Relaxed structures: GaAs/In0.25Al0.3125Ga0.4375As0.375P0.625 on GaAs(001)

Each layer is strained to the substrate's lattice, and an alloy is one quasirandom cell.

Bulk In0.25Al0.3125Ga0.4375As0.375P0.625, strained in its (001) plane (5 Al, 6 As, 7 Ga, 4 In and 10 P atoms), relaxed in r2SCAN+rVV10:
32
Lattice="7.9917 0 0 0 7.9917 0 0 0 11.2317" pbc="T T T"
Al 4.003 7.962 0.749
Ga 0.043 4.018 0.786
Ga 3.959 4.015 0.781
Ga 7.989 7.968 0.75
P 5.984 3.921 2.028
P 5.994 0.084 2.053
P 2.015 4.008 2.146
As 1.999 7.98 2.179
Ga 5.982 2.024 3.454
Ga 2.007 2.067 3.506
Al 2.009 5.926 3.531
In 5.97 5.981 3.491
P 7.99 2.107 4.783
P 3.992 2.016 4.86
P 0.093 5.879 4.865
P 3.888 5.982 4.952
In 0.068 0.015 6.21
Al 3.941 0.015 6.208
Ga 0.002 3.983 6.247
Al 3.997 3.986 6.248
P 5.996 4.021 7.511
As 5.901 7.969 7.6
As 1.999 4.003 7.724
As 2.101 7.976 7.82
In 5.979 2.067 9.086
Ga 2.008 2.017 9.15
In 5.984 5.927 9.177
Al 2.007 5.968 9.248
As 0.079 2.011 10.612
As 3.912 2.014 10.635
P 0.074 5.979 10.651
P 3.919 5.968 10.667

A superlattice of the two layers (7 Al, 31 As, 36 Ga, 5 In and 17 P atoms), relaxed in r2SCAN:
96
Lattice="7.9917 0 0 0 7.9917 0 0 0 33.8" pbc="T T T"
Ga 0.011 0.022 0.666
Ga 3.985 0.023 0.655
Ga 0 3.967 0.67
Ga 3.996 3.968 0.669
As 2 0.026 2.095
As 5.992 0.007 2.072
As 1.998 3.967 2.093
As 5.993 3.987 2.088
Ga 1.999 1.998 3.534
Ga 5.993 1.994 3.51
Ga 1.999 5.992 3.487
Ga 5.993 5.996 3.494
As 4.002 1.997 4.938
As 7.986 1.996 4.938
As 0.002 5.995 4.917
As 3.994 5.994 4.918
Ga 3.998 4 6.349
Ga 7.99 4 6.348
Ga 3.997 7.988 6.35
Ga 7.991 7.988 6.35
As 1.998 0 7.771
As 1.998 3.997 7.77
As 5.994 3.999 7.773
As 5.994 7.99 7.774
Ga 1.998 1.998 9.195
Ga 5.993 1.999 9.197
Ga 1.998 5.995 9.193
Ga 5.993 5.994 9.196
As 0.001 1.999 10.618
As 3.994 1.999 10.621
As 0 5.995 10.612
As 3.996 5.996 10.615
Ga 0.001 4.002 12.035
Ga 3.994 4.002 12.039
Ga 3.997 7.989 12.042
Ga 7.99 7.989 12.036
As 1.995 4.01 13.462
As 5.995 4.003 13.454
As 1.994 7.982 13.458
As 5.997 7.99 13.465
Ga 1.994 1.998 14.856
Ga 5.995 2.008 14.875
Ga 1.995 5.998 14.909
Ga 5.995 5.989 14.892
As 0.009 2.007 16.286
As 3.985 1.994 16.272
As 4.005 6.002 16.327
As 7.98 5.994 16.337
Al 4.024 0.03 17.727
Ga 7.963 0.031 17.728
Ga 0.009 3.975 17.747
Ga 3.987 3.971 17.708
P 5.973 3.905 19.021
As 1.998 0.006 19.132
P 5.991 0.111 19.061
P 2.019 3.993 19.071
Ga 5.977 2.031 20.472
Ga 2.008 2.074 20.481
Al 2.012 5.921 20.472
In 5.967 5.984 20.467
P 0.007 2.109 21.78
P 0.102 5.881 21.833
P 3.98 2.018 21.862
P 3.878 5.981 21.925
In 0.072 0.009 23.21
Al 3.934 0.009 23.201
Ga 0.005 3.99 23.237
Al 3.992 3.993 23.242
P 5.995 4.021 24.507
As 5.897 7.967 24.6
As 2 4.008 24.725
As 2.105 7.972 24.83
In 5.976 2.069 26.096
Ga 2.012 2.023 26.158
In 5.981 5.922 26.186
Al 2.012 5.962 26.26
As 0.083 2.01 27.622
As 3.91 2.023 27.661
P 0.077 5.969 27.659
P 3.918 5.954 27.692
Ga 0.048 4.014 29.041
Ga 0.003 7.96 28.986
Al 4.001 7.957 28.992
Ga 3.951 4.014 29.075
P 5.998 0.076 30.282
P 6.003 3.918 30.303
As 2.001 7.97 30.427
P 1.99 4.01 30.455
Ga 6 1.997 31.702
In 5.998 5.996 31.748
Ga 1.993 2.033 31.788
Al 1.992 5.953 31.832
P 4.013 2.002 33.085
P 7.975 1.999 33.094
P 0.076 5.987 33.208
P 3.918 5.985 33.198
